Relaxed crystal structures

NaGaGeSe4 (I-4), relaxed in r2SCAN+rVV10:
{"group": "I-4", "cell": {"a": 6.421, "c": 9.004}, "sites": [["Na", "2a", 0, 0, 0], ["Ga", "2c", 0, 0.5, 0.25], ["Ge", "2b", 0, 0, 0.5], ["Se", "8g", 0.2094, 0.2232, 0.3547]]}

InGeSe3 (P-31m), relaxed in r2SCAN+rVV10:
{"group": "P-31m", "cell": {"a": 6.603, "c": 6.8}, "sites": [["In", "2c", "1/3", "2/3", 0], ["Ge", "2e", 0, 0, 0.1739], ["Se", "6k", 0.3461, 0, 0.262]]}

Cu2GeSe2S (Imm2), relaxed in r2SCAN+rVV10:
{"group": "Imm2", "cell": {"a": 3.9, "b": 11.533, "c": 5.382}, "sites": [["Cu", "4d", 0, 0.3425, 0], ["Ge", "2a", 0, 0, 0.0037], ["Se", "4d", 0, 0.1699, 0.2487], ["S", "2b", 0, 0.5, 0.2475]]}

Cu2GeSe2S (Cc), relaxed in r2SCAN+rVV10:
{"group": "Cc", "cell": {"a": 6.644, "b": 11.591, "c": 6.637, "beta": 109.19}, "sites": [["Ge", "4a", 0, 0.0839, 0], ["Cu", "4a", 0.0042, 0.4158, -0.008], ["Cu", "4a", -0.0164, 0.7646, -0.0068], ["Se", "4a", 0.3759, 0.0865, 0.1094], ["S", "4a", 0.3643, 0.4205, 0.1193], ["Se", "4a", 0.3644, 0.7499, 0.1148]]}

AlGeSe (R-3m), relaxed in r2SCAN+rVV10:
{"group": "R-3m", "cell": {"a": 3.858, "c": 33.808}, "sites": [["Al", "6c", 0, 0, 0.2522], ["Ge", "6c", 0, 0, 0.18], ["Se", "6c", 0, 0, 0.3828]]}

GaGeSe (R-3m), relaxed in r2SCAN+rVV10:
{"group": "R-3m", "cell": {"a": 3.866, "c": 33.478}, "sites": [["Ga", "6c", 0, 0, 0.252], ["Ge", "6c", 0, 0, 0.1797], ["Se", "6c", 0, 0, 0.3818]]}

AlGeSe3 (P-31m), relaxed in r2SCAN+rVV10:
{"group": "P-31m", "cell": {"a": 6.365, "c": 6.7}, "sites": [["Al", "2c", "1/3", "2/3", 0], ["Ge", "2e", 0, 0, 0.174], ["Se", "6k", 0.3645, 0, 0.2439]]}

AlGeSe3 (R-3), relaxed in r2SCAN+rVV10:
{"group": "R-3", "cell": {"a": 6.367, "c": 19.807}, "sites": [["Al", "6c", 0, 0, 0.3337], ["Ge", "6c", 0, 0, 0.059], ["Se", "18f", 0.3657, 0.0014, 0.0823]]}
